Relaxed structures: In(101) on AlF3(01−12) (rhombohedral trifluoride structure)

The metal film is strained to fit the substrate, and the learned potential PET-MAD placed it. DFT then relaxed the substrate's upper half and the film's two nearest planes, with the rest of the film rigid.

The strained film alone (40 In atoms), relaxed in r2SCAN+rVV10:
40
Lattice="4.8015 5.0022 0 -9.603 10.0044 0 0 0 32.2689" pbc="T T F"
In 2.109 5.347 18.543
In -1.246 5.838 18.542
In 1.169 8.354 18.538
In -3.173 11.825 18.532
In -6.52 12.341 18.543
In -0.265 2.846 18.552
In -4.61 6.337 18.563
In -2.205 8.827 18.553
In -5.583 9.324 18.562
In -8.937 9.833 18.579
In 1.47 3.227 21.205
In -1.894 3.723 21.206
In 3.85 5.726 21.209
In 0.498 6.228 21.194
In -2.853 6.722 21.201
In -6.221 7.22 21.206
In -0.447 9.224 21.2
In -3.807 9.722 21.198
In -7.17 10.232 21.214
In -4.766 12.725 21.204
In 0.963 1.382 23.758
In 3.364 3.883 23.758
In 0.003 4.384 23.758
In -3.358 4.884 23.758
In 2.404 6.885 23.758
In -0.957 7.385 23.758
In -4.318 7.885 23.758
In -7.679 8.385 23.758
In -1.918 10.386 23.758
In -5.279 10.886 23.758
In -0.664 2.485 26.457
In 1.737 4.986 26.457
In -1.624 5.486 26.457
In -4.985 5.986 26.457
In 0.777 7.987 26.457
In -2.584 8.487 26.457
In -5.945 8.987 26.457
In -3.545 11.489 26.457
In -6.906 11.989 26.457
In -4.505 14.49 26.457

The substrate's slab alone (24 Al and 72 F atoms), relaxed in r2SCAN+rVV10:
96
Lattice="4.8015 5.0022 0 -9.603 10.0044 0 0 0 32.2689" pbc="T T F"
F -1.917 2.199 5.5
F -6.719 7.201 5.5
F -1.917 7.201 5.5
F -6.719 12.204 5.5
F -3.512 5.631 6.813
F 1.289 5.631 6.813
F -8.313 10.633 6.813
F -3.512 10.633 6.813
F 0.893 3.173 6.856
F -3.908 8.175 6.856
F 0.893 8.175 6.856
F -3.908 13.177 6.856
Al -2.433 7.102 7.082
Al 2.368 7.102 7.082
Al -7.235 12.104 7.082
Al -2.433 12.104 7.082
Al 0.002 4.584 7.382
Al -4.8 9.586 7.382
Al 0.002 9.586 7.382
Al -4.8 14.588 7.382
F -1.032 5.992 7.54
F 3.769 5.992 7.54
F -5.834 10.994 7.54
F -1.033 10.994 7.54
F -1.445 3.596 7.564
F 3.357 3.596 7.564
F -6.246 8.598 7.564
F -1.445 8.598 7.564
F -2.861 7.006 8.924
F 1.941 7.006 8.924
F -7.662 12.009 8.924
F -2.861 12.009 8.924
F -4.255 4.514 9.027
F 0.547 4.514 9.027
F -9.056 9.516 9.027
F -4.255 9.516 9.027
F -0.957 2.929 10.357
F -1.443 5.43 10.357
F 3.358 5.43 10.357
F -5.759 7.931 10.357
F -0.957 7.931 10.357
F -6.245 10.432 10.357
F -1.443 10.432 10.357
F -5.759 12.933 10.357
Al 0 4.412 10.707
Al -2.401 6.913 10.707
Al 2.401 6.913 10.707
Al -4.801 9.414 10.707
Al 0 9.414 10.707
Al -7.202 11.915 10.707
Al -2.401 11.916 10.707
Al -4.801 14.417 10.707
F 1.444 3.383 11.068
F -3.836 5.898 11.068
F 0.966 5.898 11.068
F -3.357 8.385 11.068
F 1.444 8.385 11.068
F -8.637 10.9 11.068
F -3.836 10.9 11.068
F -3.357 13.387 11.068
F -1.843 6.811 12.387
F 2.958 6.811 12.387
F -6.645 11.813 12.387
F -1.843 11.813 12.387
F -0.457 4.318 12.489
F -5.258 9.321 12.489
F -0.457 9.321 12.489
F -5.258 14.323 12.489
F 0.964 2.727 13.85
F -3.837 7.729 13.85
F 0.964 7.729 13.85
F -3.837 12.731 13.85
F -3.426 5.332 13.872
F 1.375 5.332 13.872
F -8.228 10.334 13.872
F -3.426 10.334 13.872
Al -2.39 6.74 14.03
Al 2.411 6.74 14.03
Al -7.192 11.742 14.03
Al -2.391 11.742 14.03
Al -0.024 4.222 14.332
Al -4.826 9.225 14.332
Al -0.024 9.225 14.332
Al -4.826 14.227 14.332
F -1.499 3.147 14.559
F -1.105 5.692 14.601
F 3.696 5.692 14.601
F -6.3 8.15 14.559
F -1.499 8.15 14.559
F -5.907 10.694 14.601
F -1.105 10.694 14.601
F -6.3 13.152 14.559
F 0.492 4.124 15.913
F -4.309 9.127 15.913
F 0.492 9.127 15.913
F -4.309 14.129 15.913

The strained film alone (40 In atoms), relaxed in r2SCAN+rVV10:
40
Lattice="4.8015 5.0022 0 -9.603 10.0044 0 0 0 32.2689" pbc="T T F"
In -0.132 2.739 18.31
In 2.269 5.24 18.31
In -1.092 5.74 18.31
In -4.453 6.24 18.31
In 1.309 8.241 18.31
In -2.052 8.741 18.31
In -5.413 9.242 18.31
In -8.774 9.742 18.31
In -3.012 11.743 18.31
In -6.374 12.243 18.31
In 1.54 3.289 20.962
In -1.821 3.789 20.962
In 3.941 5.79 20.962
In 0.58 6.29 20.962
In -2.781 6.791 20.962
In -6.142 7.291 20.962
In -0.38 9.292 20.962
In -3.742 9.792 20.962
In -7.103 10.292 20.962
In -4.702 12.793 20.962
In 0.93 1.413 23.504
In 3.331 3.914 23.504
In -0.03 4.414 23.504
In -3.391 4.915 23.504
In 2.371 6.915 23.504
In -0.99 7.416 23.504
In -4.351 7.916 23.504
In -7.712 8.416 23.504
In -1.951 10.417 23.504
In -5.312 10.917 23.504
In -0.697 2.515 26.203
In 1.704 5.017 26.203
In -1.657 5.517 26.203
In -5.018 6.017 26.203
In 0.744 8.018 26.203
In -2.617 8.518 26.203
In -5.978 9.018 26.203
In -3.578 11.519 26.203
In -6.939 12.019 26.203
In -4.538 14.521 26.203
